Relaxed structures: Fm-3m NiSi2(110) on Fm-3m ThP(100)

5 cells of NiSi2(110) on 6 of ThP(100), with [1-11] along [01-3]; the film is strained by +3.3% and −2.6% in the plane and −0.2% along its normal. The learned potential PET-MAD placed the film on the substrate, for up to three pairs of terminations. DFT then relaxed up to 6 Å on each side of the interface, with the rest of the substrate held and the rest of the film rigid, and the same atoms of each slab alone.

The interface (35 Ni, 24 P, 70 Si and 24 Th atoms), relaxed in r2SCAN+rVV10:
153
Lattice="4.1397 8.2794 0 -8.2794 8.2794 0 0 0 36" pbc="T T F"
P -4.13 4.136 6.563
P 0.01 4.136 6.563
P -8.27 8.276 6.563
P -4.13 8.276 6.563
P 0.01 8.276 6.563
P -4.13 12.415 6.563
Th -2.062 2.066 6.769
Th -6.202 6.206 6.769
Th -2.062 6.206 6.769
Th 2.078 6.206 6.769
Th -6.202 10.346 6.769
Th -2.062 10.346 6.769
P -2.067 2.07 9.545
P -6.207 6.209 9.545
P -2.067 6.209 9.545
P 2.072 6.209 9.545
P -6.207 10.349 9.545
P -2.067 10.349 9.545
Th -4.137 4.141 9.556
Th 0.003 4.141 9.556
Th -8.277 8.28 9.556
Th -4.137 8.28 9.556
Th 0.003 8.28 9.556
Th -4.137 12.42 9.556
Th -6.198 6.213 12.437
Th -2.053 6.229 12.447
Th 2.081 6.231 12.422
Th -6.209 10.345 12.43
Th -2.059 10.35 12.432
Th -2.042 2.071 12.496
P -4.111 4.149 12.502
P 0.007 4.141 12.491
P 0.017 8.3 12.537
P -4.137 12.422 12.509
P -8.27 8.277 12.585
P -4.128 8.287 12.553
P 2.027 6.231 15.237
P -2.02 10.401 15.245
P -6.144 6.176 15.29
P -2.065 6.265 15.327
P -6.237 10.348 15.281
Th 0.039 4.201 15.421
P -1.924 2.067 15.515
Th -4.107 4.133 15.451
Th -4.16 12.426 15.488
Th 0.012 8.33 15.554
Th -4.13 8.357 15.573
Th -4.098 16.452 15.674
Ni -1.067 1.845 17.986
Si -1.167 6.212 18.018
Si -5.786 7.221 18.071
Si 2.132 7.932 18.08
Si -2.415 8.719 18.092
Si -6.991 9.597 18.086
Si 0.7 10.509 18.069
Si -3.712 11.145 18.103
Si -4.931 13.893 18.058
Ni -3.504 6.651 18.226
Ni -6.021 11.779 18.186
Ni -2.652 13.33 18.166
Si -0.012 3.937 18.289
Si -4.53 4.596 18.291
Ni -0.149 8.32 18.31
Si -0.424 0.596 19.924
Si -1.649 2.939 19.951
Si 1.682 4.655 20.038
Si -2.892 5.484 20.047
Ni 2.735 6.738 20.048
Si -4.129 7.911 20.007
Ni -3.089 10.005 20.034
Si -5.377 10.5 19.958
Si -2.079 12.111 20.003
Si -3.268 14.554 19.972
Si 0.443 7.115 20.083
Ni -6.416 8.402 20.079
Si -0.809 9.564 20.057
Ni 0.215 11.637 20.137
Ni -0.622 5.063 20.168
Ni -1.018 1.736 21.906
Si -4.528 4.623 21.945
Si -5.802 7.166 21.914
Si 2.101 7.929 21.92
Si -2.484 8.805 21.914
Si -7.011 9.595 21.927
Si -3.7 11.235 21.917
Ni -5.971 11.691 21.931
Ni -2.665 13.332 21.925
Si -4.939 13.79 21.918
Si 0.021 3.817 21.954
Si -1.239 6.292 21.959
Ni -3.523 6.727 21.951
Ni -0.193 8.361 21.977
Si 0.842 10.438 21.956
Si -0.407 0.519 23.823
Si -1.629 2.969 23.824
Si 1.682 4.625 23.824
Ni -0.604 5.055 23.823
Si -2.891 5.487 23.823
Ni 2.708 6.711 23.823
Si 0.421 7.143 23.823
Si -4.113 7.936 23.824
Ni -6.399 8.367 23.823
Si -0.801 9.592 23.824
Ni -3.087 10.023 23.823
Si -5.375 10.455 23.823
Ni 0.224 11.679 23.823
Si -2.063 12.111 23.823
Si -3.285 14.56 23.824
Ni -1.018 1.744 25.7
Si 0.017 3.815 25.695
Si -4.536 4.642 25.694
Si -1.224 6.298 25.694
Ni -3.502 6.712 25.7
Si -5.778 7.126 25.695
Si 2.087 7.954 25.694
Ni -0.19 8.368 25.7
Si -2.466 8.782 25.695
Si -7.02 9.61 25.694
Si 0.845 10.438 25.695
Si -3.708 11.266 25.694
Ni -5.985 11.68 25.7
Ni -2.674 13.336 25.7
Si -4.95 13.75 25.695
Ni -0.602 5.058 27.48
Ni 2.71 6.714 27.48
Ni -6.397 8.37 27.48
Ni -3.086 10.026 27.48
Ni 0.226 11.682 27.48
Si -0.4 0.515 27.637
Si -1.632 2.981 27.637
Si 1.68 4.637 27.637
Si -2.884 5.483 27.637
Si 0.428 7.138 27.637
Si -4.116 7.948 27.637
Si -0.804 9.604 27.637
Si -5.368 10.45 27.637
Si -2.056 12.106 27.637
Si -3.288 14.572 27.637
Ni -1.016 1.748 29.414
Ni -3.499 6.716 29.414
Ni -0.188 8.372 29.414
Ni -5.983 11.684 29.414
Ni -2.671 13.339 29.414
Si -0.033 3.926 29.524
Si -4.481 4.54 29.524
Si -1.169 6.196 29.524
Si -5.829 7.237 29.524
Si 2.143 7.852 29.524
Si -2.517 8.893 29.524
Si -6.965 9.508 29.524
Si 0.795 10.549 29.524
Si -3.653 11.164 29.524
Si -5.001 13.861 29.524

The strained slab of Fm-3m NiSi2(110) alone (35 Ni and 70 Si atoms), relaxed in r2SCAN+rVV10:
105
Lattice="4.1397 8.2794 0 -8.2794 8.2794 0 0 0 25.6" pbc="T T F"
Si -0.009 3.942 7.093
Si -4.478 4.53 7.093
Si -1.166 6.186 7.093
Si -5.804 7.253 7.093
Si 2.147 7.842 7.093
Si -2.493 8.909 7.093
Si -6.961 9.498 7.093
Si 0.819 10.565 7.093
Si -3.649 11.153 7.093
Si -4.977 13.877 7.093
Ni -1.001 1.752 7.169
Ni -3.485 6.72 7.169
Ni -0.173 8.376 7.169
Ni -5.969 11.687 7.169
Ni -2.657 13.343 7.169
Si -0.383 0.538 8.967
Si -1.62 2.966 8.967
Si 1.692 4.621 8.967
Si -2.867 5.506 8.967
Si 0.445 7.162 8.967
Si -4.104 7.933 8.967
Si -0.792 9.589 8.967
Si -5.351 10.473 8.967
Si -2.039 12.129 8.967
Si -3.276 14.557 8.967
Ni -0.587 5.064 9.116
Ni 2.724 6.719 9.116
Ni -6.383 8.375 9.116
Ni -3.071 10.031 9.116
Ni 0.241 11.687 9.116
Ni -1.002 1.751 10.913
Si 0.03 3.838 10.923
Si -4.518 4.632 10.923
Si -1.206 6.288 10.923
Ni -3.486 6.719 10.913
Si -5.765 7.15 10.923
Si 2.106 7.944 10.923
Ni -0.174 8.375 10.912
Si -2.453 8.806 10.923
Si -7.002 9.6 10.923
Si 0.858 10.462 10.923
Si -3.69 11.256 10.923
Ni -5.969 11.687 10.912
Ni -2.658 13.343 10.912
Si -4.937 13.774 10.923
Si -0.391 0.526 12.803
Si -1.614 2.976 12.803
Si 1.698 4.632 12.803
Ni -0.588 5.062 12.803
Si -2.875 5.494 12.803
Ni 2.724 6.718 12.803
Si 0.437 7.15 12.803
Si -4.098 7.944 12.803
Ni -6.384 8.374 12.803
Si -0.786 9.599 12.803
Ni -3.072 10.03 12.803
Si -5.359 10.462 12.803
Ni 0.24 11.686 12.803
Si -2.047 12.118 12.803
Si -3.27 14.567 12.803
Ni -1.002 1.752 14.68
Si 0.033 3.822 14.675
Si -4.521 4.649 14.674
Si -1.209 6.305 14.674
Ni -3.486 6.719 14.68
Si -5.763 7.133 14.675
Si 2.103 7.961 14.674
Ni -0.174 8.375 14.68
Si -2.451 8.789 14.675
Si -7.005 9.617 14.674
Si 0.861 10.445 14.675
Si -3.693 11.273 14.674
Ni -5.97 11.687 14.68
Ni -2.658 13.343 14.68
Si -4.935 13.757 14.675
Ni -0.586 5.065 16.46
Ni 2.725 6.721 16.46
Ni -6.382 8.377 16.46
Ni -3.07 10.033 16.46
Ni 0.242 11.689 16.46
Si -0.385 0.522 16.616
Si -1.616 2.988 16.617
Si 1.695 4.644 16.617
Si -2.869 5.49 16.616
Si 0.443 7.146 16.616
Si -4.1 7.955 16.617
Si -0.789 9.611 16.617
Si -5.352 10.457 16.616
Si -2.041 12.113 16.616
Si -3.272 14.579 16.617
Ni -1 1.755 18.394
Ni -3.484 6.723 18.394
Ni -0.172 8.379 18.394
Ni -5.968 11.691 18.394
Ni -2.656 13.347 18.394
Si -0.017 3.933 18.504
Si -4.466 4.547 18.504
Si -1.154 6.203 18.504
Si -5.813 7.245 18.504
Si 2.158 7.859 18.504
Si -2.501 8.9 18.504
Si -6.949 9.515 18.504
Si 0.811 10.556 18.504
Si -3.638 11.171 18.504
Si -4.985 13.868 18.504
